Relaxed structures from a DFT study of the etch step (*Ge)(*Si)(*SiCl)GeCl + HCl(g) → (*Si)(*SiCl)GeCl2 + *GeH (HCl breaking the Ge-Ge back bond) on Si0.5Ge0.5(100)-(2×1), with one Cl on each dimer atom

They can include metastable forms, forms that only their symmetry keeps from distorting, and reference structures, such as a clean host or a free molecule. Many lattices were held, and may come from another functional. Learned potentials proposed many of the starting structures, and made any amorphous part.

A slab (9 Cl, 28 Ge, 17 H and 28 Si atoms), relaxed in r2SCAN+rVV10 with the first 32 atoms held:
82
Lattice="11.0667 0 0 0 11.0667 0 0 0 27.5" pbc="T T F"
H 3.596 0.844 6.008
H 9.13 0.837 6.005
H 4.705 1.918 6.013
H 10.255 1.961 6.027
H 0.814 3.578 6.035
H 6.37 3.603 6.013
H 1.926 4.693 6.019
H 7.489 4.716 6.039
H 9.122 6.337 6.039
H 3.593 6.367 6
H 4.722 7.495 6.027
H 10.248 7.492 6.04
H 0.82 9.111 6.042
H 6.348 9.117 6.04
H 1.931 10.231 6.012
H 7.464 10.232 6.009
Ge 2.767 0 6.954
Ge 8.3 0 6.954
Si 0 2.767 6.954
Ge 5.533 2.767 6.954
Ge 2.767 5.533 6.954
Si 8.3 5.533 6.954
Si 0 8.3 6.954
Si 5.533 8.3 6.954
Si 1.383 1.383 8.337
Ge 6.917 1.383 8.337
Si 4.15 4.15 8.337
Ge 9.683 4.15 8.337
Si 1.383 6.917 8.337
Si 6.917 6.917 8.337
Ge 4.15 9.683 8.337
Ge 9.683 9.683 8.337
Si 2.722 2.807 9.666
Si 0.05 5.514 9.7
Ge 5.537 5.533 9.722
Ge 2.753 8.281 9.74
Si 8.256 8.3 9.682
Si 5.546 11.047 9.713
Ge 0.002 0.044 9.76
Ge 8.331 2.744 9.784
Ge 4.11 1.384 10.988
Ge 9.659 6.898 10.992
Si 1.363 4.122 11.121
Si 6.938 4.165 11.069
Si 1.4 9.703 11.066
Si 9.715 1.4 11.222
Ge 4.16 6.92 11.217
Ge 6.903 9.663 11.162
Ge 5.535 2.774 12.374
Si 8.277 5.541 12.383
Ge 11.05 8.326 12.375
Si 2.767 11.056 12.381
Si 0.035 2.762 12.569
Ge 2.727 5.483 12.595
Si 5.537 8.304 12.64
Ge 8.335 11.061 12.621
Si 1.43 1.292 13.83
Si 4.103 9.768 13.85
Ge 6.827 1.412 13.938
Ge 4.214 4.093 13.945
Ge 9.651 4.223 13.871
Si 6.965 6.843 13.857
Ge 1.289 6.953 13.919
Si 9.767 9.629 13.91
Si 5.008 0.438 15.142
Ge 3.263 2.176 15.126
Ge 7.754 3.325 15.146
Si 6.031 5.097 15.137
Ge 8.808 7.776 15.103
Ge 2.242 8.874 15.079
Si 0.477 10.606 15.086
Si 10.547 6.033 15.156
Cl 0.002 0.053 17.007
Cl 11.028 5.537 17.08
Cl 5.542 5.624 17.051
Cl 8.254 8.307 17.129
Cl 2.771 8.425 17.142
Cl 5.493 10.991 17.058
Cl 2.711 2.699 17.152
Cl 8.264 2.845 17.194
H 2.579 6.289 18.483
Cl 2.701 5.645 19.587

A slab (9 Cl, 28 Ge, 17 H and 28 Si atoms), relaxed in r2SCAN+rVV10 with the first 32 atoms held:
82
Lattice="11.0667 0 0 0 11.0667 0 0 0 27.5" pbc="T T F"
H 3.596 0.844 6.008
H 9.13 0.837 6.006
H 4.704 1.918 6.013
H 10.255 1.961 6.027
H 0.814 3.578 6.035
H 6.37 3.603 6.013
H 1.926 4.693 6.019
H 7.489 4.716 6.039
H 9.122 6.337 6.039
H 3.593 6.368 6
H 4.722 7.494 6.027
H 10.248 7.492 6.04
H 0.82 9.111 6.042
H 6.348 9.117 6.04
H 1.931 10.231 6.012
H 7.464 10.232 6.009
Ge 2.767 0 6.954
Ge 8.3 0 6.954
Si 0 2.767 6.954
Ge 5.533 2.767 6.954
Ge 2.767 5.533 6.954
Si 8.3 5.533 6.954
Si 0 8.3 6.954
Si 5.533 8.3 6.954
Si 1.383 1.383 8.337
Ge 6.917 1.383 8.337
Si 4.15 4.15 8.337
Ge 9.683 4.15 8.337
Si 1.383 6.917 8.337
Si 6.917 6.917 8.337
Ge 4.15 9.683 8.337
Ge 9.683 9.683 8.337
Si 2.733 2.774 9.659
Si 0.045 5.513 9.689
Ge 5.533 5.553 9.717
Ge 2.756 8.288 9.745
Si 8.234 8.309 9.692
Si 5.537 11.049 9.722
Ge 0.017 0.04 9.767
Ge 8.34 2.742 9.783
Ge 4.104 1.361 11.028
Si 6.949 4.187 11.038
Ge 9.652 6.905 10.974
Si 1.354 4.078 11.069
Si 1.422 9.712 11.093
Si 9.727 1.394 11.224
Ge 4.159 6.937 11.232
Ge 6.866 9.667 11.198
Ge 5.56 2.799 12.332
Si 8.272 5.561 12.37
Ge 11.056 8.314 12.351
Ge 2.726 5.412 12.499
Si 2.762 11.046 12.478
Si 0.042 2.768 12.572
Ge 8.351 11.057 12.619
Si 5.482 8.333 12.731
Ge 9.666 4.259 13.85
Ge 1.285 6.853 13.786
Si 1.448 1.343 13.888
Ge 6.888 1.488 13.884
Ge 4.238 4.113 13.891
Si 6.981 6.874 13.858
Si 9.792 9.61 13.894
Si 4.09 9.842 14.045
H 2.33 7.828 14.347
Ge 7.766 3.39 15.135
Si 6.03 5.136 15.103
Ge 8.846 7.77 15.11
Si 5.145 0.546 15.17
Ge 3.32 2.258 15.168
Si 10.584 6.031 15.158
Si 0.331 10.751 15.152
Ge 2.376 9.552 15.846
Cl 10.47 0.466 16.802
Cl 6.04 11.03 16.919
Cl 2.72 3.163 17.048
Cl 5.547 5.687 17.01
Cl 2.355 7.719 17.002
Cl 10.91 5.415 17.072
Cl 8.146 3.009 17.233
Cl 8.363 8.242 17.169
Cl 2.809 10.919 17.494
